Relaxed structures: I4/m Nb4N5(001) on Im-3m W(100)

1 cell of Nb4N5(001) on 5 of W(100), with [010] along [02-1]; the film is strained by +2.9% and +2.9% in the plane and −1.3% along its normal. The learned potential PET-MAD placed the film on the substrate, for up to three pairs of terminations. DFT then relaxed up to 6 Å on each side of the interface, with the rest of the substrate held and the rest of the film rigid, and the same atoms of each slab alone.

The strained slab of I4/m Nb4N5(001) alone (30 N and 24 Nb atoms), relaxed in r2SCAN+rVV10:
54
Lattice="3.1589 6.3177 0 -6.3177 3.1589 0 0 0 24" pbc="T T F"
N 0.002 0.011 6.573
N 0.177 3.047 6.718
N -3.19 3.051 6.672
N 0.008 6.435 6.655
N -3.317 6.466 6.725
Nb -4.794 4.572 6.848
Nb -1.588 1.662 6.862
Nb 1.611 4.935 6.853
Nb -1.551 7.8 6.859
N -1.641 1.612 8.827
Nb -3.082 3.323 8.831
Nb -0.145 3.258 8.78
N -1.573 4.749 8.842
N 1.589 4.718 8.804
N -4.749 4.774 8.795
Nb -3.013 6.233 8.783
Nb -0.063 6.182 8.832
N -1.512 7.88 8.827
N 0.003 0.012 10.928
Nb -1.428 1.541 10.907
N 0.115 3.13 10.949
Nb -4.729 4.643 10.897
Nb 1.582 4.853 10.902
Nb -1.733 7.958 10.904
N -3.181 3.065 10.96
N -3.269 6.366 10.95
N 0.028 6.428 10.962
Nb -3.123 3.293 13.036
N 1.548 4.649 13.04
N -1.578 4.748 13.034
N -4.704 4.853 13.038
Nb -0.033 6.197 13.036
N -1.689 1.617 13.051
Nb -0.138 3.209 13.05
Nb -3.023 6.291 13.051
N -1.467 7.878 13.05
N -6.313 3.166 15.146
Nb -1.438 1.479 15.169
N -3.149 3.139 15.17
N 0.044 3.155 15.166
Nb -4.811 4.617 15.153
Nb 1.663 4.873 15.157
N -3.191 6.337 15.165
N 0.002 6.354 15.175
Nb -1.712 8.01 15.173
Nb 0.067 3.018 17.108
Nb -3.105 3.329 17.101
Nb -0.066 6.143 17.103
Nb -3.199 6.462 17.105
N -1.686 1.751 17.256
N 1.49 4.656 17.332
N -4.642 4.833 17.33
N -1.581 4.753 17.343
N -1.445 7.761 17.267
